Relaxed structures from a DFT study of Hf(NEtMe)4 adsorbed on hydroxylated bixbyite Y2O3(111), with 3.1 bridging OH per nm²

They can include metastable forms and reference structures, such as a clean host or a free molecule. Learned potentials proposed many of the starting structures, and made any amorphous part.

A slab (C12H44HfN4O78Y48), relaxed in r2SCAN+rVV10 with the first 49 atoms held:
187
Lattice="14.9658 0 0 -7.4829 12.9608 0 0 0 35" pbc="T T F"
H -1.825 3.313 5.002
H 5.525 9.718 5.001
H -3.696 12.884 5
H 0.259 6.599 5.153
H -1.896 9.438 5.152
H 1.629 9.884 5.155
O -1.912 3.443 5.949
O 5.454 9.578 5.948
O -3.539 12.895 5.947
O 0.044 6.606 6.089
O -1.782 9.615 6.089
O 1.737 9.692 6.09
O 3.625 6.319 6.573
O -3.821 6.657 6.573
O 0.195 12.936 6.573
O 10.947 0.073 6.771
O 9.253 3.142 6.771
O 2.075 3.438 6.77
O 5.58 3.372 6.772
O 7.615 6.438 6.772
O 9.425 9.44 6.77
Y -1.958 5.545 7.085
Y 3.656 8.487 7.086
Y -1.699 11.879 7.085
Y 3.739 2.058 7.239
Y 7.326 2.067 7.162
Y 11.31 2.204 7.24
Y 9.509 5.306 7.162
Y 5.612 5.577 7.162
Y 7.397 8.688 7.24
Y 1.765 5.472 7.426
Y -0.001 8.637 7.362
Y -3.624 8.691 7.426
Y 1.857 11.748 7.427
Y 0.221 2.395 7.503
Y -5.519 11.567 7.505
Y 5.295 11.95 7.504
O 1.839 0.818 7.775
O 13.335 1.179 7.775
O 7.274 10.954 7.776
O 5.481 0.798 8.087
O 11.531 4.343 8.086
O -0.264 4.528 8.118
O 5.435 7.81 8.087
O 3.69 10.464 8.118
O -3.429 10.92 8.118
O -1.657 7.545 8.301
O 1.773 7.75 8.301
O -0.12 10.617 8.302
O 7.553 2.333 9.294
O 5.694 5.25 9.311
O 9.182 5.406 9.302
O 11.031 1.933 9.463
O 3.633 2.449 9.484
O 7.777 8.594 9.483
O 2.064 5.156 9.643
O -4.018 8.614 9.646
O 1.991 12.141 9.638
O 0.231 2.15 9.726
O -5.741 11.673 9.739
O 5.484 12.073 9.745
Y 2.096 0.94 10.107
Y 13.095 1.346 10.104
Y 7.243 10.667 10.109
Y 5.607 1.341 10.184
Y 10.996 4.198 10.186
Y 5.838 7.419 10.195
Y 0.006 4.33 10.309
Y 7.482 4.322 10.349
Y -3.734 10.789 10.326
Y 3.699 10.797 10.348
Y 9.126 1.226 10.434
Y 3.983 4.451 10.51
Y 1.917 7.274 10.545
Y 9.362 7.303 10.473
Y -2.074 7.692 10.547
Y 0.229 10.948 10.543
O -0.194 6.494 10.922
O 1.937 9.495 10.91
O -1.736 9.923 10.939
O 4.018 0.014 11.003
O 12.935 3.477 10.986
O 5.459 9.464 11.038
O 7.182 0.072 11.165
O 11.34 6.2 11.184
O 3.986 6.704 11.245
O 5.778 3.227 11.379
O 9.268 3.406 11.372
O 7.418 6.341 11.356
O 13.197 0.875 12.33
O 1.621 1.064 12.338
O 7.587 10.955 12.362
O 9.559 0.836 12.482
O 0.28 4.094 12.489
O -4.049 10.638 12.537
O 3.438 4.286 12.627
O 9.489 7.833 12.581
O 3.671 11.067 12.617
O 1.737 7.395 12.859
O -1.803 7.815 12.863
O 0.245 10.697 12.914
Y -1.742 3.158 13.187
Y -0.17 6.209 13.166
Y 2.091 9.56 13.191
Y 5.625 9.896 13.207
Y -1.956 10.03 13.171
Y -3.88 12.881 13.209
Y 7.457 12.939 13.311
Y 7.573 0.02 13.42
Y -3.705 6.58 13.421
Y 11.306 0.195 13.547
Y 1.927 3.026 13.532
Y 9.371 3.048 13.52
Y 5.451 3.299 13.525
Y 7.686 6.547 13.491
Y 3.667 6.318 13.557
Y 9.177 9.712 13.568
O 5.771 5.458 13.812
O 7.348 2.225 13.89
O -2.033 5.199 13.862
O 9.429 5.257 13.908
O -1.943 12.168 13.851
O 11.374 2.353 14.04
O 3.798 1.938 14.063
O 7.238 8.641 14.055
O 3.988 8.654 14.246
O 5.718 11.911 14.482
O -0.048 2.018 14.553
O 1.716 5.109 14.635
O -5.707 11.952 14.561
O -3.921 8.708 14.707
O 1.967 12.809 14.908
H -0.118 8.09 14.991
H 5.523 11.436 15.314
H -0.284 2.04 15.484
H 1.282 7.093 15.47
H -5.607 12.13 15.5
H 1.7 5.142 15.594
C 0.695 7.972 15.741
H -3.757 8.722 15.653
H -0.292 10.241 15.71
H 9.41 0.068 15.841
H 3.768 3.836 15.834
H 5.835 7.762 15.81
N 1.517 9.177 15.791
H 6.118 6.069 16.042
H 1.117 11.216 15.982
N 4.061 6.631 16.151
Hf 3.59 8.735 16.331
H 7.389 9.257 16.274
C 0.661 10.272 16.271
C 5.484 6.892 16.39
H 0.179 7.759 16.685
H 2.96 11.173 16.706
H 4.239 12.367 16.734
C 4.15 4.207 16.789
H 5.242 4.186 16.753
N 4.907 10.338 16.779
H 6.585 11.6 16.933
C 3.632 5.608 17.101
C 3.95 11.38 17.133
H 2.537 5.588 17.153
C 7.257 9.599 17.305
C 6.193 10.674 17.392
H 5.686 7.061 17.459
H 3.836 3.498 17.558
H 8.207 9.997 17.671
C 0.342 10.286 17.762
H 7.001 8.737 17.922
H -0.289 11.149 17.99
H 3.957 5.886 18.115
H 1.448 7.34 18.117
H -0.195 9.393 18.083
H 3.826 11.487 18.221
N 3.205 8.468 18.402
H 1.258 10.353 18.351
H 6.036 10.941 18.451
C 2.09 7.7 18.92
H 4.716 9.695 19.132
H 2.396 6.815 19.495
C 3.986 8.983 19.515
H 1.461 8.31 19.59
H 5.434 7.374 19.703
H 3.327 9.545 20.203
C 4.741 7.934 20.335
H 4.069 7.22 20.813
H 5.319 8.418 21.126

A slab (C12H44HfN4O78Y48), relaxed in r2SCAN+rVV10 with the first 49 atoms held:
187
Lattice="14.9658 0 0 -7.4829 12.9608 0 0 0 35" pbc="T T F"
H -1.825 3.313 5.002
H 5.525 9.718 5.001
H -3.696 12.884 5
H 0.259 6.599 5.153
H -1.896 9.438 5.152
H 1.629 9.884 5.155
O -1.912 3.443 5.949
O 5.454 9.578 5.948
O -3.539 12.895 5.947
O 0.044 6.606 6.089
O -1.782 9.615 6.089
O 1.737 9.692 6.09
O 3.625 6.319 6.573
O -3.821 6.657 6.573
O 0.195 12.936 6.573
O 10.947 0.073 6.771
O 9.253 3.142 6.771
O 2.075 3.438 6.77
O 5.58 3.372 6.772
O 7.615 6.438 6.772
O 9.425 9.44 6.77
Y -1.958 5.545 7.085
Y 3.656 8.487 7.086
Y -1.699 11.879 7.085
Y 3.739 2.058 7.239
Y 7.326 2.067 7.162
Y 11.31 2.204 7.24
Y 9.509 5.306 7.162
Y 5.612 5.577 7.162
Y 7.397 8.688 7.24
Y 1.765 5.472 7.426
Y -0.001 8.637 7.362
Y -3.624 8.691 7.426
Y 1.857 11.748 7.427
Y 0.221 2.395 7.503
Y -5.519 11.567 7.505
Y 5.295 11.95 7.504
O 1.839 0.818 7.775
O 13.335 1.179 7.775
O 7.274 10.954 7.776
O 5.481 0.798 8.087
O 11.531 4.343 8.086
O -0.264 4.528 8.118
O 5.435 7.81 8.087
O 3.69 10.464 8.118
O -3.429 10.92 8.118
O -1.657 7.545 8.301
O 1.773 7.75 8.301
O -0.12 10.617 8.302
O 7.577 2.3 9.324
O 5.697 5.225 9.318
O 9.167 5.374 9.311
O 11.01 1.92 9.495
O 3.65 2.451 9.489
O 7.782 8.58 9.469
O 2.058 5.156 9.649
O -4.034 8.601 9.63
O 0.226 2.156 9.721
O -5.743 11.678 9.726
O 5.505 12.079 9.726
O 1.986 12.16 9.658
Y 2.094 0.946 10.088
Y 13.091 1.344 10.099
Y 7.25 10.661 10.106
Y 5.624 1.334 10.21
Y 10.972 4.173 10.196
Y 5.838 7.416 10.184
Y 0.004 4.331 10.31
Y -3.748 10.778 10.309
Y 3.731 10.794 10.309
Y 7.482 4.301 10.39
Y 3.981 4.436 10.514
Y 1.88 7.303 10.539
Y 9.349 7.29 10.466
Y -2.094 7.685 10.524
Y 0.217 10.949 10.547
Y 9.107 1.215 10.556
O -0.213 6.494 10.908
O 1.965 9.531 10.916
O -1.754 9.907 10.909
O 4.007 0.007 10.96
O 12.933 3.476 10.99
O 5.493 9.451 11.002
O 7.191 0.061 11.239
O 11.328 6.189 11.164
O 3.944 6.706 11.196
O 9.256 3.377 11.445
O 7.397 6.34 11.369
O 5.816 3.201 11.469
O 13.179 0.863 12.329
O 1.601 1.105 12.31
O 7.614 10.982 12.346
O 0.274 4.131 12.51
O -4.068 10.641 12.51
O 3.8 11.153 12.487
O 3.444 4.304 12.627
O 9.48 7.857 12.555
O 9.453 0.858 12.709
O -1.829 7.805 12.844
O 1.647 7.475 12.861
O 0.182 10.633 12.887
Y -1.997 10.008 13.143
Y -3.912 12.889 13.138
Y -1.748 3.167 13.182
Y -0.195 6.248 13.151
Y 2.2 9.682 13.162
Y 5.634 9.862 13.203
Y 7.468 12.957 13.277
Y 3.651 6.458 13.427
Y -3.725 6.586 13.385
Y 11.328 0.136 13.54
Y 1.921 3.078 13.546
Y 7.66 6.591 13.501
Y 5.367 3.363 13.642
Y 9.171 9.727 13.566
Y 0.106 12.797 13.556
Y 9.387 3.068 13.66
O 9.432 5.287 13.825
O -1.988 12.168 13.765
O -2.061 5.196 13.872
O 5.726 5.542 13.889
O 4.02 8.591 13.876
O 3.76 1.93 13.995
O 11.383 2.32 14.043
O 7.283 8.673 14.086
O 7.315 2.179 14.31
O -0.051 2.034 14.549
O -5.707 11.985 14.547
O 2.158 11.774 14.612
O 5.732 11.914 14.555
O 1.835 5.212 14.691
O -3.925 8.71 14.691
H -0.29 2.054 15.48
H -0.512 10.514 15.451
H 5.811 11.706 15.49
H -5.577 12.198 15.475
H 1.736 5.331 15.64
H -3.779 8.683 15.64
H 2.048 11.695 15.562
H 9.045 5.444 16.044
H -2.174 12.449 15.955
H 11.066 3.869 16.054
H 7.454 4.73 16.061
H -2.091 10.122 16.187
H 10.922 1.353 16.334
H 3.381 2.552 16.348
N 9.045 3.347 16.333
H 5.657 5.3 16.294
C -1.136 10.633 16.347
N 7.263 0.019 16.431
Hf 7.275 2.182 16.446
N 5.393 3.219 16.351
H 4.554 1.276 16.488
C 8.444 4.67 16.535
H 4.015 4.781 16.534
C -1.39 12.118 16.633
C 4.347 2.3 16.807
C 10.429 3.393 16.815
C 5.057 4.567 16.833
H 1.163 11.483 17.076
H 9.22 0.185 17.221
C 11.009 2.043 17.177
H -0.628 10.122 17.166
C 0.853 12.514 17.308
H 12.072 2.143 17.408
H 8.326 4.923 17.598
H 10.486 4.044 17.702
H -1.757 12.193 17.67
H 4.219 2.309 17.894
H 10.507 1.617 18.046
C 5.19 4.797 18.337
H 0.555 12.517 18.366
N 7.43 2.197 18.563
H 4.959 5.838 18.572
H 5.683 1.021 18.654
H 6.205 4.579 18.671
H 9.06 3.43 18.895
H 4.509 4.17 18.915
C 6.4 1.508 19.315
C 8.317 2.887 19.475
H 6.796 0.721 19.974
H 9.537 1.156 19.98
H 5.828 2.201 19.959
H 7.757 3.648 20.055
C 9.051 1.996 20.483
H 9.818 2.572 21.005
H 8.379 1.588 21.239

A slab (C12H44HfN4O78Y48), relaxed in r2SCAN+rVV10 with the first 49 atoms held:
187
Lattice="14.9658 0 0 -7.4829 12.9608 0 0 0 35" pbc="T T F"
H -1.825 3.313 5.002
H 5.525 9.718 5.001
H -3.696 12.884 5
H 0.259 6.599 5.153
H -1.896 9.438 5.152
H 1.629 9.884 5.155
O -1.912 3.443 5.949
O 5.454 9.578 5.948
O -3.539 12.895 5.947
O 0.044 6.606 6.089
O -1.782 9.615 6.089
O 1.737 9.692 6.09
O 3.625 6.319 6.573
O -3.821 6.657 6.573
O 0.195 12.936 6.573
O 10.947 0.073 6.771
O 9.253 3.142 6.771
O 2.075 3.438 6.77
O 5.58 3.372 6.772
O 7.615 6.438 6.772
O 9.425 9.44 6.77
Y -1.958 5.545 7.085
Y 3.656 8.487 7.086
Y -1.699 11.879 7.085
Y 3.739 2.058 7.239
Y 7.326 2.067 7.162
Y 11.31 2.204 7.24
Y 9.509 5.306 7.162
Y 5.612 5.577 7.162
Y 7.397 8.688 7.24
Y 1.765 5.472 7.426
Y -0.001 8.637 7.362
Y -3.624 8.691 7.426
Y 1.857 11.748 7.427
Y 0.221 2.395 7.503
Y -5.519 11.567 7.505
Y 5.295 11.95 7.504
O 1.839 0.818 7.775
O 13.335 1.179 7.775
O 7.274 10.954 7.776
O 5.481 0.798 8.087
O 11.531 4.343 8.086
O -0.264 4.528 8.118
O 5.435 7.81 8.087
O 3.69 10.464 8.118
O -3.429 10.92 8.118
O -1.657 7.545 8.301
O 1.773 7.75 8.301
O -0.12 10.617 8.302
O 7.598 2.292 9.316
O 5.715 5.236 9.308
O 9.179 5.373 9.31
O 11.025 1.925 9.489
O 3.636 2.453 9.475
O 7.781 8.575 9.473
O 2.058 5.17 9.648
O -4.034 8.61 9.639
O 0.237 2.167 9.729
O -5.741 11.682 9.729
O 1.985 12.149 9.651
O 5.485 12.074 9.738
Y 2.091 0.944 10.114
Y 13.103 1.348 10.106
Y 7.242 10.659 10.104
Y 5.593 1.357 10.167
Y 11.003 4.184 10.193
Y 5.855 7.419 10.192
Y 0.015 4.334 10.336
Y -3.754 10.79 10.322
Y 3.708 10.764 10.333
Y 7.498 4.295 10.363
Y 9.156 1.202 10.536
Y 3.983 4.45 10.476
Y 9.351 7.285 10.469
Y -2.109 7.698 10.532
Y 0.234 10.941 10.521
Y 1.897 7.295 10.556
O -0.216 6.52 10.925
O 1.903 9.496 10.92
O -1.74 9.928 10.908
O 4.022 0.011 10.993
O -2.013 3.495 11.002
O 5.474 9.452 11.008
O 7.158 0.094 11.153
O 11.324 6.194 11.174
O 3.978 6.721 11.24
O 5.785 3.226 11.391
O 9.294 3.35 11.419
O 7.405 6.308 11.37
O 13.202 0.913 12.302
O 1.651 1.103 12.334
O 7.643 10.935 12.311
O -4.054 10.624 12.537
O 3.698 11.069 12.509
O 0.301 4.18 12.566
O 3.442 4.307 12.569
O 9.459 7.814 12.56
O 9.494 0.73 12.707
O 1.724 7.407 12.901
O -1.862 7.843 12.862
O 0.21 10.779 12.884
Y -0.245 6.296 13.145
Y -1.965 10.063 13.129
Y -1.741 3.155 13.215
Y 2.061 9.653 13.248
Y 5.642 9.95 13.211
Y -3.939 12.895 13.195
Y 7.406 0.059 13.308
Y 7.434 12.908 13.314
Y -3.762 6.568 13.432
Y 5.441 3.338 13.539
Y 3.669 6.333 13.466
Y 7.67 6.545 13.511
Y 11.464 0.054 13.584
Y 9.396 3.009 13.574
Y 1.963 3.052 13.57
Y 9.149 9.69 13.566
O 7.334 2.232 13.932
O -2.064 5.211 13.857
O 9.41 5.225 13.91
O 5.725 5.508 13.884
O -2.011 12.176 13.859
O 3.832 1.95 14.048
O 7.216 8.624 14.045
O 11.394 2.268 14.094
O 5.797 11.871 14.317
O 3.938 8.85 14.424
O -0.033 2.033 14.545
O -5.697 11.946 14.55
O 2.285 4.988 14.849
O -4.136 8.549 14.768
H -1.364 8.898 15.117
O 2.846 11.425 15.121
H -0.275 2.014 15.475
H -0.094 7.414 15.542
H -5.628 12.121 15.492
H 1.638 7.06 15.643
N 1.217 9.115 15.634
H -3.866 8.634 15.684
H 0.321 11 15.7
H 5.579 11.06 15.705
H 2.275 11.88 15.749
H 2.215 5.092 15.8
H 5.406 7.407 15.872
H -1.915 10.442 15.871
C 0.87 7.749 15.982
C -1.257 9.573 15.974
C 0.195 10.02 16.175
H 4.557 5.927 16.305
H 6.739 9.113 16.287
Hf 3.341 9.529 16.299
C 4.894 6.901 16.692
N 5.41 10.674 16.673
H -1.619 8.979 16.816
H 7.502 10.584 16.869
C 6.634 9.918 17.017
H 4.516 12.534 17.048
H 0.737 7.603 17.068
N 3.812 7.717 17.215
H 1.565 12.249 17.212
H 0.346 10.17 17.252
H 6.261 12.478 17.377
H 5.647 6.676 17.467
C 5.318 11.918 17.452
H 1.842 5.68 17.63
H 3.456 5.005 17.943
N 2.649 10.609 18.034
C 1.954 11.871 18.162
C 2.705 5.711 18.299
C 3.255 7.133 18.424
C 6.651 9.373 18.432
H 5.105 11.722 18.499
H 5.797 8.714 18.596
H 7.563 8.795 18.593
H 2.608 12.659 18.576
H 2.449 7.775 18.782
H 1.074 11.82 18.82
H 4.022 7.12 19.222
H 6.624 10.165 19.182
H 2.367 5.363 19.277
H 3.824 9.394 19.261
C 3.129 10.229 19.358
H 3.713 11.055 19.805
H 1.343 9.127 19.939
C 2.036 9.856 20.365
H 1.454 10.725 20.676
H 2.481 9.422 21.264

A slab (C12H44HfN4O78Y48), relaxed in r2SCAN+rVV10 with the first 49 atoms held:
187
Lattice="14.9658 0 0 -7.4829 12.9608 0 0 0 35" pbc="T T F"
H -1.825 3.313 5.002
H 5.525 9.718 5.001
H -3.696 12.884 5
H 0.259 6.599 5.153
H -1.896 9.438 5.152
H 1.629 9.884 5.155
O -1.912 3.443 5.949
O 5.454 9.578 5.948
O -3.539 12.895 5.947
O 0.044 6.606 6.089
O -1.782 9.615 6.089
O 1.737 9.692 6.09
O 3.625 6.319 6.573
O -3.821 6.657 6.573
O 0.195 12.936 6.573
O 10.947 0.073 6.771
O 9.253 3.142 6.771
O 2.075 3.438 6.77
O 5.58 3.372 6.772
O 7.615 6.438 6.772
O 9.425 9.44 6.77
Y -1.958 5.545 7.085
Y 3.656 8.487 7.086
Y -1.699 11.879 7.085
Y 3.739 2.058 7.239
Y 7.326 2.067 7.162
Y 11.31 2.204 7.24
Y 9.509 5.306 7.162
Y 5.612 5.577 7.162
Y 7.397 8.688 7.24
Y 1.765 5.472 7.426
Y -0.001 8.637 7.362
Y -3.624 8.691 7.426
Y 1.857 11.748 7.427
Y 0.221 2.395 7.503
Y -5.519 11.567 7.505
Y 5.295 11.95 7.504
O 1.839 0.818 7.775
O 13.335 1.179 7.775
O 7.274 10.954 7.776
O 5.481 0.798 8.087
O 11.531 4.343 8.086
O -0.264 4.528 8.118
O 5.435 7.81 8.087
O 3.69 10.464 8.118
O -3.429 10.92 8.118
O -1.657 7.545 8.301
O 1.773 7.75 8.301
O -0.12 10.617 8.302
O 7.578 2.3 9.322
O 5.698 5.225 9.319
O 9.17 5.375 9.311
O 11.015 1.919 9.493
O 3.653 2.453 9.489
O 7.779 8.582 9.471
O 2.061 5.156 9.646
O -4.039 8.599 9.632
O 0.23 2.154 9.721
O -5.745 11.681 9.727
O 5.503 12.078 9.726
O 1.986 12.158 9.655
Y 2.096 0.949 10.089
Y 13.095 1.342 10.098
Y 7.249 10.662 10.108
Y 5.625 1.339 10.209
Y 10.977 4.173 10.195
Y 5.835 7.416 10.187
Y 0.017 4.331 10.309
Y -3.752 10.779 10.308
Y 3.73 10.797 10.313
Y 7.483 4.304 10.393
Y 9.116 1.217 10.544
Y 3.983 4.437 10.519
Y 1.874 7.305 10.535
Y 9.342 7.288 10.471
Y -2.105 7.679 10.527
Y 0.216 10.942 10.539
O -0.22 6.494 10.905
O 1.963 9.534 10.914
O -1.759 9.904 10.904
O 4.008 0.01 10.957
O 12.947 3.479 10.975
O 5.488 9.454 11.009
O 7.198 0.06 11.23
O 11.315 6.184 11.177
O 3.933 6.708 11.185
O 9.261 3.375 11.435
O 7.398 6.344 11.367
O 5.827 3.198 11.478
O 13.188 0.847 12.325
O 1.614 1.112 12.32
O 7.614 10.982 12.349
O 0.296 4.14 12.511
O -4.075 10.646 12.511
O 3.784 11.162 12.501
O 3.445 4.292 12.626
O 9.472 7.85 12.567
O 9.461 0.848 12.698
O -1.846 7.802 12.843
O 1.631 7.485 12.855
O 0.172 10.63 12.88
Y -0.203 6.255 13.146
Y -2.006 10.009 13.134
Y -3.913 12.901 13.137
Y -1.72 3.172 13.161
Y 2.187 9.682 13.165
Y 5.626 9.866 13.209
Y 7.475 12.957 13.281
Y 3.64 6.462 13.416
Y -3.742 6.575 13.401
Y 7.639 6.601 13.512
Y 0.096 12.805 13.503
Y 11.329 0.138 13.553
Y 1.938 3.081 13.568
Y 9.401 3.053 13.645
Y 9.169 9.725 13.572
Y 5.387 3.384 13.663
O -1.98 12.182 13.713
O 5.691 5.574 13.821
O -2.062 5.195 13.863
O 9.38 5.277 13.882
O 4.009 8.597 13.876
O 3.783 1.931 14.042
O 11.408 2.343 13.958
O 7.275 8.688 14.1
O 7.343 2.174 14.338
O -0.046 2.033 14.551
O 2.089 11.776 14.648
O 5.73 11.92 14.562
O -5.699 11.983 14.552
O 1.855 5.223 14.697
O -3.929 8.699 14.689
H -0.288 2.061 15.48
H 5.818 11.708 15.495
H -5.574 12.204 15.479
H 1.77 5.35 15.646
H -3.745 8.691 15.632
H 1.954 11.666 15.593
H 7.592 5.035 15.683
H -1.059 10.726 15.702
H 5.177 0.054 15.789
H 11.124 1.591 15.971
H 11.197 3.933 16.032
H -2.797 10.723 16.088
N 9.448 2.789 16.329
N 5.615 3.474 16.29
H 9.735 4.878 16.276
H 5.017 5.491 16.329
H 9.657 0.705 16.352
H 3.498 3.533 16.371
C -1.81 11.033 16.441
H 4.183 1.921 16.475
Hf 7.387 2.232 16.483
C 10.244 1.59 16.634
C 10.255 3.98 16.598
C 7.149 5.403 16.616
H 7.131 6.496 16.569
C -1.779 12.553 16.625
N 7.05 0.158 16.696
C 4.341 2.953 16.785
C 5.754 4.835 16.816
H 7.82 5.12 17.428
H -1.596 10.5 17.37
H 0.633 11.407 17.403
H -2.342 12.772 17.552
H 10.515 4.09 17.658
C 0.325 12.414 17.726
H 4.264 3.028 17.878
H 5.524 4.841 17.894
H 8.701 0 18.016
C 10.729 1.443 18.074
H 11.2 0.464 18.208
H 11.473 2.201 18.323
N 7.406 2.54 18.589
H -0.272 12.284 18.641
H 5.631 1.406 18.677
H 9.903 1.53 18.778
H 9.005 3.832 18.861
C 6.281 1.997 19.327
C 8.136 3.48 19.418
H 7.516 4.376 19.624
H 5.655 2.788 19.778
H 6.588 1.332 20.148
H 9.156 2.007 20.667
C 8.609 2.947 20.773
H 9.271 3.674 21.249
H 7.775 2.771 21.454

The free adsorbate (C12H32HfN4), relaxed in r2SCAN+rVV10:
49
C12H32HfN4
Hf -0.063 0.192 -0.178
C 1.156 -3.612 0.15
C 1.78 -2.248 -0.135
N 0.96 -1.38 -0.963
C 0.936 -1.768 -2.358
H 0.198 -3.484 0.658
H 0.984 -4.173 -0.769
H 1.808 -4.213 0.788
H 2.767 -2.385 -0.606
H 1.969 -1.744 0.821
H 0.339 -1.058 -2.937
H 1.949 -1.779 -2.787
H 0.503 -2.765 -2.52
C 0.562 -1.42 3.598
C 0.283 -0.128 2.834
N -0.65 -0.27 1.728
C -1.994 -0.6 2.155
H 0.923 -2.199 2.923
H -0.336 -1.793 4.092
H 1.317 -1.254 4.37
H -0.086 0.632 3.544
H 1.23 0.263 2.438
H -2.071 -1.604 2.594
H -2.682 -0.563 1.307
H -2.364 0.114 2.909
C 3.224 1.168 -1.189
C 2.455 2.254 -0.461
N 1.116 1.848 -0.098
C 0.399 2.912 0.586
H 2.709 0.872 -2.105
H 3.33 0.277 -0.567
H 4.221 1.522 -1.454
H 3.012 2.556 0.442
H 2.408 3.155 -1.095
H -0.61 2.585 0.873
H 0.281 3.803 -0.047
H 0.907 3.224 1.511
C -3.429 2.355 -1.39
C -2.136 1.794 -1.977
N -1.68 0.571 -1.344
C -2.518 -0.583 -1.614
H -3.697 3.294 -1.88
H -3.31 2.545 -0.321
H -4.263 1.665 -1.52
H -1.343 2.542 -1.88
H -2.274 1.624 -3.057
H -2.067 -1.489 -1.187
H -2.627 -0.759 -2.695
H -3.526 -0.499 -1.187
